Relaxed structures: I-42d ZnSnAs2(101) on P63/mmc MoSe2(0001)

2 cells of ZnSnAs2(101) on 8 of MoSe2(0001), with [010] along [1-100]; the film is strained by +1.1% and −2.0% in the plane and +0.7% along its normal. The learned potential PET-MAD placed the film on the substrate, for up to three pairs of terminations. DFT then relaxed up to 6 Å on each side of the interface, with the rest of the substrate held and the rest of the film rigid, and the same atoms of each slab alone.

The strained slab of I-42d ZnSnAs2(101) alone (40 As, 20 Sn and 20 Zn atoms), relaxed in r2SCAN+rVV10:
80
Lattice="0 5.733 0 -13.2399 0 0 0 0 40.32" pbc="T T F"
As -9.744 0.272 6.794
Zn -8.205 1.905 7.35
As -0.326 0.334 8.1
Zn -11.404 1.478 8.093
As -6.705 3.509 8.174
Sn -8.861 4.821 8.954
As -4.327 0.285 9.394
Sn -2.142 1.6 9.434
As -10.828 3.221 9.673
Sn -6.19 1.962 10.253
Sn -12.81 4.791 10.275
As -8.241 0.522 11.068
As -1.671 3.469 11.127
Zn -3.647 4.921 11.542
Zn -10.161 1.929 11.634
As -5.546 3.534 12.25
As -12.168 0.656 12.254
Zn -0.905 1.952 12.908
Zn -7.525 4.819 12.908
As -2.828 0.526 13.454
As -9.448 3.393 13.454
Sn -4.885 1.948 14.228
Sn -11.505 4.814 14.228
As -6.874 0.373 14.889
As -0.254 3.239 14.889
Sn -8.848 1.958 15.553
Sn -2.228 4.824 15.553
As -10.896 0.517 16.322
As -4.276 3.384 16.322
Zn -12.809 1.958 16.864
Zn -6.189 4.824 16.864
As -1.553 0.674 17.523
As -8.173 3.54 17.523
Zn -3.55 1.952 18.176
Zn -10.17 4.819 18.176
As -5.473 0.526 18.721
As -12.093 3.393 18.721
Sn -7.53 1.948 19.496
Sn -0.91 4.814 19.496
As -9.519 0.373 20.156
As -2.899 3.239 20.156
Sn -11.494 1.958 20.821
Sn -4.874 4.824 20.821
As -0.301 0.517 21.59
As -6.921 3.384 21.59
Zn -2.214 1.958 22.132
Zn -8.834 4.824 22.132
As -4.198 0.674 22.79
As -10.818 3.54 22.79
Zn -6.195 1.952 23.443
Zn -12.815 4.819 23.443
As -8.118 0.526 23.989
As -1.498 3.393 23.989
Sn -10.175 1.948 24.764
Sn -3.555 4.814 24.764
As -12.164 0.373 25.424
As -5.544 3.239 25.424
Sn -0.899 1.958 26.088
Sn -7.519 4.824 26.088
As -2.946 0.517 26.857
As -9.566 3.384 26.857
Zn -4.859 1.958 27.4
Zn -11.479 4.824 27.4
As -6.837 0.677 28.057
As -0.219 3.529 28.056
Zn -2.229 4.794 28.683
Zn -8.739 2.043 28.767
As -10.712 0.595 29.18
As -4.151 3.39 29.23
Sn -12.801 1.93 30.046
Sn -6.204 4.831 30.063
As -1.546 0.353 30.631
As -8.067 3.148 30.901
Sn -10.233 4.494 30.913
Sn -3.516 1.956 31.348
As -5.67 0.648 32.138
As -12.049 3.209 32.224
Zn -0.976 4.357 32.235
Zn -4.171 4.782 32.963
As -2.638 3.138 33.508
